Relaxed structures: P-421c Pd4S(001) on Pm-3m Ni3Si(100)

1 cell of Pd4S(001) on 2 of Ni3Si(100), with [100] along [011]; the film is strained by −4.8% and −4.8% in the plane and +8.2% along its normal. The learned potential PET-MAD placed the film on the substrate, for up to three pairs of terminations. DFT then relaxed up to 6 Å on each side of the interface, with the rest of the substrate held and the rest of the film rigid, and the same atoms of each slab alone.

The interface (24 Ni, 20 Pd, 5 S and 8 Si atoms), relaxed in r2SCAN+rVV10:
57
Lattice="3.4579 3.4579 0 -3.4579 3.4579 0 0 0 40.96" pbc="T T F"
Ni -1.728 1.729 6.657
Ni 1.729 1.729 6.657
Si 0 0.001 6.792
Si 0 3.459 6.792
Ni -0.001 1.73 8.406
Ni -1.729 3.46 8.407
Ni 1.728 3.46 8.407
Ni -0.001 5.188 8.406
Ni -1.73 1.729 10.136
Ni 1.728 1.729 10.136
Si -3.456 3.458 10.151
Si 0.002 3.458 10.151
Ni 0 1.729 11.857
Ni -1.729 3.458 11.857
Ni 1.729 3.458 11.857
Ni 0 5.187 11.857
Si 0 0 13.586
Ni -1.729 1.729 13.586
Ni 1.729 1.729 13.586
Si 0 3.458 13.586
Ni 0.001 1.727 15.27
Ni -1.725 3.458 15.262
Ni 0.001 5.189 15.348
Ni 1.727 3.458 15.355
Ni -1.648 1.816 17.011
Ni -1.805 5.1 17.011
Si -0.033 3.429 17.067
Si -3.421 3.487 17.066
Ni 1.732 3.458 18.524
Ni 0.003 5.187 18.541
Ni 0.003 1.729 18.891
Ni -1.726 3.458 18.907
Pd 2.013 2.059 20.519
Pd 1.456 4.857 20.519
Pd -0.35 3.14 21.52
Pd -3.094 3.774 21.509
S 0.013 5.187 22.475
Pd 1.418 2.106 23.414
Pd 2.063 4.794 23.415
Pd -3.063 3.129 24.59
Pd -0.372 3.771 24.592
S 0.015 1.722 25.489
Pd 2.051 2.111 26.435
Pd 1.436 4.788 26.429
Pd -0.377 3.141 27.614
Pd -3.058 3.756 27.615
S 0.014 5.176 28.539
Pd 1.429 2.107 29.457
Pd 2.056 4.788 29.458
Pd -3.057 3.117 30.63
Pd -0.375 3.776 30.629
S 0.016 1.719 31.509
Pd 2.04 2.109 32.543
Pd 1.452 4.776 32.536
Pd -0.397 3.092 33.609
Pd -3.027 3.791 33.612
S 0.023 5.167 34.385

The strained slab of P-421c Pd4S(001) alone (20 Pd and 5 S atoms), relaxed in r2SCAN+rVV10:
25
Lattice="3.4579 3.4579 0 -3.4579 3.4579 0 0 0 26.88" pbc="T T F"
Pd 2.068 2.141 6.452
Pd 1.456 4.809 6.452
Pd -0.347 3.087 7.621
Pd -3.047 3.863 7.586
S 0.039 5.208 8.195
Pd 1.533 2.095 9.401
Pd 1.994 4.793 9.389
Pd -3.044 3.147 10.579
Pd -0.343 3.745 10.607
S 0.048 1.714 11.468
Pd 2.081 2.122 12.42
Pd 1.466 4.798 12.414
Pd -0.347 3.151 13.598
Pd -3.028 3.766 13.6
S 0.043 5.186 14.524
Pd 1.459 2.118 15.441
Pd 2.086 4.798 15.443
Pd -3.027 3.128 16.615
Pd -0.345 3.787 16.614
S 0.046 1.73 17.494
Pd 2.07 2.12 18.528
Pd 1.482 4.786 18.52
Pd -0.367 3.103 19.593
Pd -2.997 3.802 19.596
S 0.053 5.178 20.369

The interface (24 Ni, 20 Pd, 5 S and 8 Si atoms), relaxed in r2SCAN+rVV10:
57
Lattice="3.4579 3.4579 0 -3.4579 3.4579 0 0 0 40.96" pbc="T T F"
Ni -0.001 1.729 6.672
Ni -1.73 3.459 6.671
Ni 1.728 3.459 6.671
Ni -0.001 5.187 6.672
Si 0 0.001 8.271
Ni -1.73 1.73 8.315
Ni 1.728 1.73 8.315
Si 0 3.459 8.271
Ni 0 1.729 10.024
Ni -1.73 3.458 10.025
Ni 1.728 3.458 10.025
Ni 0 5.187 10.024
Si 0 0 11.739
Ni -1.729 1.729 11.739
Ni 1.729 1.729 11.739
Si 0 3.458 11.739
Ni 0 1.729 13.468
Ni -1.729 3.458 13.468
Ni 1.729 3.458 13.468
Ni 0 5.187 13.468
Si -0.001 0.004 15.203
Ni -1.71 1.77 15.206
Si 0.007 3.462 15.166
Ni -1.744 5.152 15.189
Ni 1.735 3.443 16.841
Ni -0.01 5.168 16.889
Ni 0.02 1.776 16.965
Ni -1.709 3.473 16.996
Si 0.008 0.049 18.479
Ni 1.643 5.039 18.575
Ni 1.806 1.825 18.74
Si -0.088 3.487 18.819
Pd -0.123 1.609 20.379
Pd 0.254 5.779 20.468
Pd -1.286 3.906 21.355
Pd 1.45 3.446 21.502
S -1.606 1.971 22.537
Pd 0.469 1.524 23.32
Pd -0.246 5.735 23.337
Pd -1.235 3.318 24.552
Pd 1.463 3.962 24.554
S 1.846 1.915 25.463
Pd -0.19 1.515 26.39
Pd 0.424 5.754 26.397
Pd 1.455 3.326 27.575
Pd -1.226 3.941 27.577
S -1.613 1.903 28.501
Pd 0.43 1.515 29.42
Pd -0.197 5.75 29.418
Pd -1.226 3.302 30.591
Pd 1.457 3.961 30.591
S 1.848 1.904 31.47
Pd -0.174 1.502 32.497
Pd 0.414 5.752 32.505
Pd 1.435 3.277 33.57
Pd -1.196 3.976 33.573
S -1.603 1.894 34.346

The interface (24 Ni, 20 Pd, 5 S and 8 Si atoms), relaxed in r2SCAN+rVV10:
57
Lattice="3.4579 3.4579 0 -3.4579 3.4579 0 0 0 40.96" pbc="T T F"
Ni -1.728 1.729 6.771
Ni 1.729 1.729 6.771
Si 0 0.001 6.905
Si 0 3.459 6.905
Ni -0.001 1.73 8.52
Ni -1.729 3.46 8.521
Ni 1.728 3.46 8.521
Ni -0.001 5.188 8.52
Ni -1.73 1.729 10.25
Ni 1.728 1.729 10.25
Si -3.456 3.458 10.264
Si 0.002 3.458 10.264
Ni 0 1.729 11.971
Ni -1.729 3.458 11.971
Ni 1.729 3.458 11.971
Ni 0 5.187 11.971
Si 0 0 13.7
Ni -1.729 1.729 13.7
Ni 1.729 1.729 13.7
Si 0 3.458 13.7
Ni 0.009 1.724 15.434
Ni -1.712 3.46 15.418
Ni 1.732 3.46 15.422
Ni 0.012 5.196 15.408
Ni -1.734 1.735 17.129
Ni -1.689 5.191 17.117
Si -3.44 3.448 17.187
Si 0.017 3.482 17.19
Ni 0.011 1.775 18.776
Ni -1.747 3.41 18.907
Ni 1.807 3.527 18.908
Ni 0.048 5.138 18.879
S 1.673 1.723 20.07
Pd -1.016 2.075 21.05
Pd -0.21 6.393 21.214
Pd 0.73 3.819 22.337
Pd -1.922 4.564 22.328
S -2.272 2.415 23.156
Pd -0.264 2.085 24.175
Pd 2.623 2.873 24.169
Pd -1.887 3.908 25.333
Pd 0.792 4.519 25.349
S 1.202 2.485 26.247
Pd -0.836 2.097 27.168
Pd -0.222 6.336 27.174
Pd 0.809 3.908 28.353
Pd -1.872 4.522 28.354
S -2.247 2.482 29.301
Pd -0.216 2.108 30.181
Pd 2.636 2.871 30.17
Pd -1.869 3.957 31.347
Pd 0.832 4.48 31.351
S 1.208 2.487 32.497
Pd -0.906 2.105 33.194
Pd -0.135 6.339 33.193
Pd 0.81 3.921 34.257
Pd -1.853 4.523 34.262

The strained slab of P-421c Pd4S(001) alone (20 Pd and 5 S atoms), relaxed in r2SCAN+rVV10:
25
Lattice="3.4579 3.4579 0 -3.4579 3.4579 0 0 0 26.88" pbc="T T F"
S 1.263 2.715 6.508
Pd -0.819 2.234 7.292
Pd -0.086 6.476 7.267
Pd -1.799 4.697 8.342
Pd 0.856 4.04 8.403
S -2.143 2.65 9.302
Pd 2.728 2.999 10.239
Pd -0.125 2.211 10.269
Pd -1.761 4.028 11.432
Pd 0.911 4.648 11.429
S 1.308 2.611 12.354
Pd -0.73 2.222 13.275
Pd -0.115 6.462 13.281
Pd 0.915 4.033 14.459
Pd -1.765 4.648 14.461
S -2.141 2.607 15.408
Pd -0.11 2.234 16.287
Pd 2.743 2.996 16.277
Pd -1.762 4.083 17.454
Pd 0.939 4.606 17.458
S 1.314 2.612 18.604
Pd -0.8 2.231 19.301
Pd -0.029 6.465 19.299
Pd 0.917 4.046 20.363
Pd -1.746 4.649 20.369
